Relaxed crystal structures

Pb3(AsO4)Br3 (R3m), relaxed in HSE06+D3:
{"group": "R3m", "cell": {"a": 14.431, "c": 4.66}, "sites": [["Pb", "9b", 0.1011, 0.8989, 0], ["As", "3a", 0, 0, 0.4577], ["O", "3a", 0, 0, 0.0887], ["O", "9b", 0.0651, 0.9349, 0.5421], ["Br", "9b", 0.1982, 0.8018, 0.5942]]}

PbSbO3Cl (R-3), relaxed in HSE06+D3:
{"group": "R-3", "cell": {"a": 5.209, "c": 29.351}, "sites": [["Pb", "6c", 0, 0, 0.096], ["Sb", "6c", 0, 0, 0.3323], ["Cl", "6c", 0, 0, 0.2015], ["O", "18f", 0.3688, -0.0043, 0.0371]]}

PbAsO3Cl (R-3), relaxed in HSE06+D3:
{"group": "R-3", "cell": {"a": 4.802, "c": 29.648}, "sites": [["Pb", "6c", 0, 0, 0.0937], ["As", "6c", 0, 0, 0.3329], ["Cl", "6c", 0, 0, 0.2023], ["O", "18f", 0.3751, -0.0021, 0.0343]]}

PbAsO3Br (R-3), relaxed in HSE06+D3:
{"group": "R-3", "cell": {"a": 4.814, "c": 31.522}, "sites": [["Pb", "6c", 0, 0, 0.0879], ["As", "6c", 0, 0, 0.333], ["Br", "6c", 0, 0, 0.204], ["O", "18f", 0.3761, -0.0017, 0.0323]]}

PbAsO3Cl (P-3), relaxed in HSE06+D3:
{"group": "P-3", "cell": {"a": 4.779, "c": 10.139}, "sites": [["Pb", "2c", 0, 0, 0.2739], ["As", "2d", "1/3", "2/3", -0.0014], ["Cl", "2d", "1/3", "2/3", 0.6134], ["O", "6g", 0.3733, -0.0022, 0.1003]]}

PbSbO2Cl (Cmcm), relaxed in HSE06+D3:
{"group": "Cmcm", "cell": {"a": 5.569, "b": 11.996, "c": 5.405}, "sites": [["Pb", "4c", 0, 0.3792, 0.25], ["Sb", "4c", 0, 0.0804, 0.25], ["Cl", "4c", 0, 0.7443, 0.25], ["O", "8e", 0.226, 0, 0]]}
